Relaxed structures from a DFT study of Ta(NH3)F2 adsorbed on N-terminated ε-TaN(10-11)

They can include metastable forms and reference structures, such as a clean host or a free molecule. Learned potentials proposed many of the starting structures, and made any amorphous part.

A slab (F2H3N49Ta49), relaxed in rev-vdW-DF2 with the first 56 atoms held:
103
Lattice="10.7408 0 0 0 10.4199 0 0 0 25" pbc="T T F"
N 3.712 1.023 6
N 9.083 3.628 6
N 3.712 6.233 6
N 9.083 8.838 6
Ta 5.541 0 6.553
Ta 0.17 2.605 6.553
Ta 5.541 5.21 6.553
Ta 0.17 7.815 6.553
Ta 2.224 0 6.961
N 7.594 0.559 6.961
Ta 7.594 2.605 6.961
N 2.224 3.164 6.961
Ta 2.224 5.21 6.961
N 7.594 5.769 6.961
Ta 7.594 7.815 6.961
N 2.224 8.374 6.961
Ta 9.648 0 7.369
Ta 4.277 2.605 7.369
Ta 9.648 5.21 7.369
Ta 4.277 7.815 7.369
N 0.735 1.023 7.922
N 6.106 3.628 7.922
N 0.735 6.233 7.922
N 6.106 8.838 7.922
N 5.292 1.023 8.447
N 10.662 3.628 8.447
N 5.292 6.233 8.447
N 10.662 8.838 8.447
Ta 7.12 0 9
Ta 1.75 2.605 9
Ta 7.12 5.21 9
Ta 1.75 7.815 9
Ta 3.803 0 9.408
N 9.174 0.559 9.408
Ta 9.174 2.605 9.408
N 3.803 3.164 9.408
Ta 3.803 5.21 9.408
N 9.174 5.769 9.408
Ta 9.174 7.815 9.408
N 3.803 8.374 9.408
Ta 0.486 0 9.816
Ta 5.857 2.605 9.816
Ta 0.486 5.21 9.816
Ta 5.857 7.815 9.816
N 2.315 1.023 10.369
N 7.685 3.628 10.369
N 2.315 6.233 10.369
N 7.685 8.838 10.369
N 6.872 1.023 10.894
N 1.501 3.628 10.894
N 6.872 6.233 10.894
N 1.501 8.838 10.894
Ta 8.7 0 11.447
Ta 3.33 2.605 11.447
Ta 8.7 5.21 11.447
Ta 3.33 7.815 11.447
N 0.008 0.549 11.847
N 5.39 3.169 11.845
Ta 0.026 7.79 11.849
Ta 0.014 2.591 11.853
Ta 5.388 5.202 11.851
N 0.01 5.75 11.86
N 5.383 8.373 11.859
Ta 5.393 10.415 11.862
Ta 7.44 2.6 12.288
Ta 2.062 5.215 12.265
Ta 7.443 7.816 12.263
Ta 2.059 10.413 12.263
N 3.889 1.021 12.792
N 9.265 3.611 12.819
N 3.9 6.235 12.804
N 9.286 8.827 12.786
N 3.025 3.618 13.34
N 8.417 6.215 13.32
N 3.049 8.828 13.342
N 8.43 0.99 13.351
Ta 4.901 2.648 13.896
Ta 10.353 5.196 13.939
Ta 4.971 7.842 13.94
Ta 10.353 10.411 13.92
Ta 6.866 5.254 14.243
N 1.627 0.553 14.336
Ta 1.488 2.574 14.261
N 1.628 5.795 14.322
Ta 1.504 7.808 14.271
N 7.022 8.39 14.329
Ta 6.91 10.399 14.286
N 6.971 3.216 14.358
Ta 3.707 0.047 14.584
Ta 3.715 5.254 14.599
Ta 9.102 7.839 14.594
Ta 9.081 2.56 14.698
N 0.042 3.569 15.139
N 5.386 6.213 15.17
N 0.01 8.778 15.162
N 5.377 1.024 15.278
Ta 6.45 2.346 16.26
F 8.511 2.807 16.685
H 6.007 5.174 16.994
N 6.488 4.37 17.425
H 7.459 4.648 17.618
F 6.146 1.646 18.016
H 6.04 4.171 18.328

A slab (F2H3N49Ta49), relaxed in rev-vdW-DF2 with the first 56 atoms held:
103
Lattice="10.7408 0 0 0 10.4199 0 0 0 25" pbc="T T F"
N 3.712 1.023 6
N 9.083 3.628 6
N 3.712 6.233 6
N 9.083 8.838 6
Ta 5.541 0 6.553
Ta 0.17 2.605 6.553
Ta 5.541 5.21 6.553
Ta 0.17 7.815 6.553
Ta 2.224 0 6.961
N 7.594 0.559 6.961
Ta 7.594 2.605 6.961
N 2.224 3.164 6.961
Ta 2.224 5.21 6.961
N 7.594 5.769 6.961
Ta 7.594 7.815 6.961
N 2.224 8.374 6.961
Ta 9.648 0 7.369
Ta 4.277 2.605 7.369
Ta 9.648 5.21 7.369
Ta 4.277 7.815 7.369
N 0.735 1.023 7.922
N 6.106 3.628 7.922
N 0.735 6.233 7.922
N 6.106 8.838 7.922
N 5.292 1.023 8.447
N 10.662 3.628 8.447
N 5.292 6.233 8.447
N 10.662 8.838 8.447
Ta 7.12 0 9
Ta 1.75 2.605 9
Ta 7.12 5.21 9
Ta 1.75 7.815 9
Ta 3.803 0 9.408
N 9.174 0.559 9.408
Ta 9.174 2.605 9.408
N 3.803 3.164 9.408
Ta 3.803 5.21 9.408
N 9.174 5.769 9.408
Ta 9.174 7.815 9.408
N 3.803 8.374 9.408
Ta 0.486 0 9.816
Ta 5.857 2.605 9.816
Ta 0.486 5.21 9.816
Ta 5.857 7.815 9.816
N 2.315 1.023 10.369
N 7.685 3.628 10.369
N 2.315 6.233 10.369
N 7.685 8.838 10.369
N 6.872 1.023 10.894
N 1.501 3.628 10.894
N 6.872 6.233 10.894
N 1.501 8.838 10.894
Ta 8.7 0 11.447
Ta 3.33 2.605 11.447
Ta 8.7 5.21 11.447
Ta 3.33 7.815 11.447
Ta 0.027 2.581 11.849
N 0.009 5.76 11.846
N 5.39 8.375 11.842
N 0.011 0.54 11.86
N 5.385 3.166 11.859
Ta 5.391 5.208 11.861
Ta 0.015 7.801 11.853
Ta 5.39 10.409 11.855
Ta 2.066 0.006 12.267
Ta 7.444 2.605 12.264
Ta 2.056 5.202 12.262
Ta 7.441 7.807 12.286
N 3.903 1.026 12.806
N 9.287 3.618 12.785
N 3.88 6.231 12.784
N 9.264 8.821 12.822
N 8.414 1.001 13.333
N 3.048 3.618 13.34
N 8.432 6.201 13.342
N 3.029 8.829 13.34
Ta 4.969 2.646 13.939
Ta 10.35 5.206 13.923
Ta 4.897 7.85 13.889
Ta 10.364 10.412 13.938
Ta 6.85 0.046 14.258
N 1.638 0.59 14.322
Ta 1.503 2.603 14.271
N 7.026 3.196 14.327
Ta 6.903 5.202 14.279
N 1.626 5.76 14.335
Ta 1.49 7.784 14.258
N 6.972 8.409 14.375
Ta 3.729 0.044 14.606
Ta 9.106 2.635 14.592
Ta 3.708 5.262 14.584
Ta 9.093 7.771 14.689
N 0.05 8.783 15.139
N 5.387 1.024 15.153
N 0.01 3.571 15.169
N 5.341 6.253 15.321
Ta 6.447 7.606 16.218
F 8.454 8.154 16.656
H 6.42 5.062 17.574
H 7.933 5.723 17.684
N 6.931 5.938 17.725
F 5.923 8.397 17.904
H 6.71 6.286 18.667

A slab (F2H3N49Ta49), relaxed in rev-vdW-DF2 with the first 56 atoms held:
103
Lattice="10.7408 0 0 0 10.4199 0 0 0 25" pbc="T T F"
N 3.712 1.023 6
N 9.083 3.628 6
N 3.712 6.233 6
N 9.083 8.838 6
Ta 5.541 0 6.553
Ta 0.17 2.605 6.553
Ta 5.541 5.21 6.553
Ta 0.17 7.815 6.553
Ta 2.224 0 6.961
N 7.594 0.559 6.961
Ta 7.594 2.605 6.961
N 2.224 3.164 6.961
Ta 2.224 5.21 6.961
N 7.594 5.769 6.961
Ta 7.594 7.815 6.961
N 2.224 8.374 6.961
Ta 9.648 0 7.369
Ta 4.277 2.605 7.369
Ta 9.648 5.21 7.369
Ta 4.277 7.815 7.369
N 0.735 1.023 7.922
N 6.106 3.628 7.922
N 0.735 6.233 7.922
N 6.106 8.838 7.922
N 5.292 1.023 8.447
N 10.662 3.628 8.447
N 5.292 6.233 8.447
N 10.662 8.838 8.447
Ta 7.12 0 9
Ta 1.75 2.605 9
Ta 7.12 5.21 9
Ta 1.75 7.815 9
Ta 3.803 0 9.408
N 9.174 0.559 9.408
Ta 9.174 2.605 9.408
N 3.803 3.164 9.408
Ta 3.803 5.21 9.408
N 9.174 5.769 9.408
Ta 9.174 7.815 9.408
N 3.803 8.374 9.408
Ta 0.486 0 9.816
Ta 5.857 2.605 9.816
Ta 0.486 5.21 9.816
Ta 5.857 7.815 9.816
N 2.315 1.023 10.369
N 7.685 3.628 10.369
N 2.315 6.233 10.369
N 7.685 8.838 10.369
N 6.872 1.023 10.894
N 1.501 3.628 10.894
N 6.872 6.233 10.894
N 1.501 8.838 10.894
Ta 8.7 0 11.447
Ta 3.33 2.605 11.447
Ta 8.7 5.21 11.447
Ta 3.33 7.815 11.447
Ta 0.011 7.808 11.833
N 5.391 8.381 11.812
N 0.016 0.553 11.861
Ta 0.019 2.594 11.854
N 5.383 3.164 11.87
Ta 5.388 5.207 11.865
N 0.006 5.768 11.854
Ta 5.384 10.418 11.856
Ta 2.083 0.02 12.278
Ta 7.436 2.612 12.267
Ta 2.064 5.199 12.258
Ta 7.449 7.802 12.263
N 3.899 1.023 12.834
N 9.267 3.627 12.791
N 3.89 6.23 12.806
N 9.292 8.835 12.797
N 8.414 1.006 13.34
N 3.052 8.831 13.28
N 3.054 3.603 13.369
N 8.381 6.185 13.359
Ta 5 2.606 13.947
Ta 10.321 5.233 13.919
Ta 4.978 7.848 13.855
Ta 10.376 0.003 13.952
N 1.642 0.601 14.334
Ta 1.469 2.609 14.265
N 7 3.264 14.319
Ta 6.771 5.285 14.33
N 1.59 5.753 14.276
N 7.022 8.389 14.297
Ta 6.874 10.401 14.253
Ta 1.613 7.781 14.353
Ta 9.081 2.64 14.592
Ta 3.632 5.264 14.648
Ta 9.136 7.841 14.604
Ta 3.714 10.307 14.694
N 5.402 0.954 15.13
N 10.716 3.586 15.164
N 0.034 8.778 15.196
N 5.286 6.374 15.316
Ta 3.646 7.702 16.316
F 3.153 5.717 16.692
F 3.669 9.725 16.773
H 1.174 8.541 17.257
N 1.889 7.998 17.77
H 1.461 7.1 18.019
H 2.119 8.503 18.635
